Relaxed surfaces of MnPt5Ge (P4/mmm)

Miller indices refer to the conventional cell with roughly a = 3.9 Å, c = 7.2 Å. A slab's termination, or an adsorbate's site, needn't be the most stable one. Unless it was free, the lattice is the bulk crystal's, which may come from another functional.

A (112) slab (4 Ge, 4 Mn and 20 Pt atoms, net moment 17.4 μB), relaxed in RPBE:
28
Lattice="5.6201 0 0 0 9.168 0 0 0 21.1726" pbc="T T F"
Ge 0 1.104 7.201
Pt 1.439 3.335 7.199
Pt 4.181 3.335 7.199
Mn 0 5.725 7.347
Pt 2.81 5.695 7.275
Pt 1.379 8.095 7.4
Pt 4.241 8.095 7.4
Pt 1.4 1.544 9.317
Pt 4.22 1.544 9.317
Ge 2.81 8.583 9.412
Pt 0 3.984 9.509
Mn 2.81 4.02 9.487
Pt 1.41 6.432 9.684
Pt 4.21 6.432 9.684
Pt 1.4 9.014 11.489
Pt 4.22 9.014 11.489
Mn 0 2.258 11.686
Pt 2.81 2.294 11.664
Ge 0 6.863 11.761
Pt 1.41 4.734 11.855
Pt 4.21 4.734 11.855
Mn 2.81 0.553 13.826
Pt 1.431 7.351 13.772
Pt 4.189 7.351 13.772
Pt 0 0.583 13.898
Pt 1.371 2.943 13.973
Pt 4.249 2.943 13.973
Ge 2.81 5.174 13.972

A (112) slab with OH added as an adsorbate (8 Ge, 1 H, 8 Mn, 1 O and 40 Pt atoms, net moment 34.4 μB), relaxed in RPBE with the first 28 atoms held:
58
Lattice="5.6201 9.168 0 -5.6201 9.168 0 0 0 21.1726" pbc="T T F"
Pt -1.439 3.335 5.949
Pt 1.439 3.335 5.949
Pt -1.439 12.503 5.949
Pt 1.439 12.503 5.949
Ge 0 1.104 5.951
Pt -2.81 5.695 6.025
Pt 2.81 5.695 6.025
Ge 0 10.272 5.951
Mn 0 5.725 6.097
Mn 0 14.893 6.097
Pt -4.241 8.095 6.15
Pt -1.379 8.095 6.15
Pt 1.379 8.095 6.15
Pt 4.241 8.095 6.15
Pt -4.22 10.712 8.067
Pt -1.4 10.712 8.067
Pt 1.4 10.712 8.067
Pt 4.22 10.712 8.067
Ge -2.81 8.583 8.162
Ge 2.81 8.583 8.162
Mn -2.81 13.188 8.237
Mn 2.81 13.188 8.237
Pt 0 3.984 8.259
Pt 0 13.152 8.259
Pt -1.41 6.432 8.434
Pt 1.41 6.432 8.434
Pt -1.41 15.6 8.434
Pt 1.41 15.6 8.434
Pt -4.223 9.014 10.232
Pt -1.393 9.012 10.231
Pt 1.411 9.023 10.26
Pt 4.214 9.022 10.251
Mn 0 2.262 10.423
Mn -0.004 11.429 10.424
Pt 2.809 11.445 10.432
Pt -2.809 11.461 10.41
Ge 0.001 6.864 10.501
Ge 0.006 16.034 10.497
Pt -1.406 4.727 10.603
Pt 1.412 4.735 10.603
Pt -1.41 13.909 10.608
Pt 1.412 13.897 10.595
Pt -4.19 7.335 12.516
Pt -1.435 7.336 12.512
Pt 1.418 7.337 12.504
Pt 4.183 7.328 12.486
Pt 0.019 0.576 12.616
Mn -2.812 9.709 12.568
Pt -0.027 9.75 12.621
Pt 1.372 2.943 12.714
Pt -1.37 2.955 12.704
Ge -2.814 5.171 12.721
Ge 2.803 5.166 12.728
Pt -1.383 12.116 12.719
Pt 1.349 12.129 12.696
Mn 2.816 9.704 12.765
O 2.856 9.764 14.592
H 3.49 9.127 14.971

A (112) slab with OH added as an adsorbate (8 Ge, 1 H, 8 Mn, 1 O and 40 Pt atoms, net moment 26 μB), relaxed in RPBE with the first 28 atoms held:
58
Lattice="5.6201 9.168 0 -5.6201 9.168 0 0 0 21.1726" pbc="T T F"
Pt -1.439 3.335 5.949
Pt 1.439 3.335 5.949
Pt -1.439 12.503 5.949
Pt 1.439 12.503 5.949
Ge 0 1.104 5.951
Pt -2.81 5.695 6.025
Pt 2.81 5.695 6.025
Ge 0 10.272 5.951
Mn 0 5.725 6.097
Mn 0 14.893 6.097
Pt -4.241 8.095 6.15
Pt -1.379 8.095 6.15
Pt 1.379 8.095 6.15
Pt 4.241 8.095 6.15
Pt -4.22 10.712 8.067
Pt -1.4 10.712 8.067
Pt 1.4 10.712 8.067
Pt 4.22 10.712 8.067
Ge -2.81 8.583 8.162
Ge 2.81 8.583 8.162
Mn -2.81 13.188 8.237
Mn 2.81 13.188 8.237
Pt 0 3.984 8.259
Pt 0 13.152 8.259
Pt -1.41 6.432 8.434
Pt 1.41 6.432 8.434
Pt -1.41 15.6 8.434
Pt 1.41 15.6 8.434
Pt -1.395 9.008 10.237
Pt 1.405 8.993 10.227
Pt 4.227 8.983 10.27
Pt -4.213 9.067 10.281
Mn -0.001 2.234 10.426
Mn 0.004 11.432 10.421
Pt -2.758 11.498 10.395
Pt 2.81 11.453 10.39
Ge 0 6.854 10.499
Ge 0.029 16.065 10.485
Pt -1.409 4.717 10.599
Pt 1.4 4.718 10.599
Pt 1.409 13.899 10.609
Pt -1.417 13.996 10.694
Pt -4.087 7.264 12.444
Pt -1.368 7.31 12.537
Pt 1.48 7.265 12.491
Mn 2.778 9.718 12.474
Pt 4.278 7.003 12.633
Mn -2.766 9.679 12.565
Pt 0.035 9.702 12.627
Pt -0.004 0.476 12.728
Pt 1.362 2.831 12.689
Pt -1.365 2.894 12.702
Ge -2.762 5.111 12.74
Pt -1.343 12.062 12.726
Pt 1.379 12.083 12.711
Ge 2.718 5.017 12.788
O 4.676 8.304 14.284
H 3.852 8.643 14.683

A (112) slab with O2H added as an adsorbate (8 Ge, 1 H, 8 Mn, 2 O and 40 Pt atoms, net moment 34.2 μB), relaxed in RPBE with the first 28 atoms held:
59
Lattice="5.6201 9.168 0 -5.6201 9.168 0 0 0 21.1726" pbc="T T F"
Pt -1.439 3.335 5.949
Pt 1.439 3.335 5.949
Pt -1.439 12.503 5.949
Pt 1.439 12.503 5.949
Ge 0 1.104 5.951
Pt -2.81 5.695 6.025
Pt 2.81 5.695 6.025
Ge 0 10.272 5.951
Mn 0 5.725 6.097
Mn 0 14.893 6.097
Pt -4.241 8.095 6.15
Pt -1.379 8.095 6.15
Pt 1.379 8.095 6.15
Pt 4.241 8.095 6.15
Pt -4.22 10.712 8.067
Pt -1.4 10.712 8.067
Pt 1.4 10.712 8.067
Pt 4.22 10.712 8.067
Ge -2.81 8.583 8.162
Ge 2.81 8.583 8.162
Mn -2.81 13.188 8.237
Mn 2.81 13.188 8.237
Pt 0 3.984 8.259
Pt 0 13.152 8.259
Pt -1.41 6.432 8.434
Pt 1.41 6.432 8.434
Pt -1.41 15.6 8.434
Pt 1.41 15.6 8.434
Pt 1.394 9.01 10.228
Pt 4.225 9.012 10.231
Pt -4.211 9.025 10.256
Pt -1.413 9.026 10.261
Mn -0.002 2.261 10.426
Pt -2.812 11.449 10.432
Mn 0 11.43 10.425
Pt 2.807 11.458 10.411
Ge -0.006 6.866 10.502
Ge 0.002 16.033 10.5
Pt -1.409 4.731 10.601
Pt 1.411 4.735 10.598
Pt -1.407 13.898 10.601
Pt 1.413 13.902 10.603
Pt -4.188 7.341 12.495
Pt 1.436 7.343 12.511
Pt 4.192 7.341 12.514
Pt -1.42 7.351 12.506
Pt -0.018 0.584 12.62
Mn 2.814 9.713 12.569
Pt 0.027 9.755 12.622
Pt -1.378 2.949 12.718
Pt 1.359 2.961 12.701
Ge -2.808 5.175 12.719
Ge 2.813 5.174 12.718
Pt -1.362 12.12 12.706
Pt 1.378 12.116 12.72
Mn -2.799 9.716 12.788
O -2.965 9.878 14.631
O -2.196 8.898 15.379
H -1.372 9.401 15.55
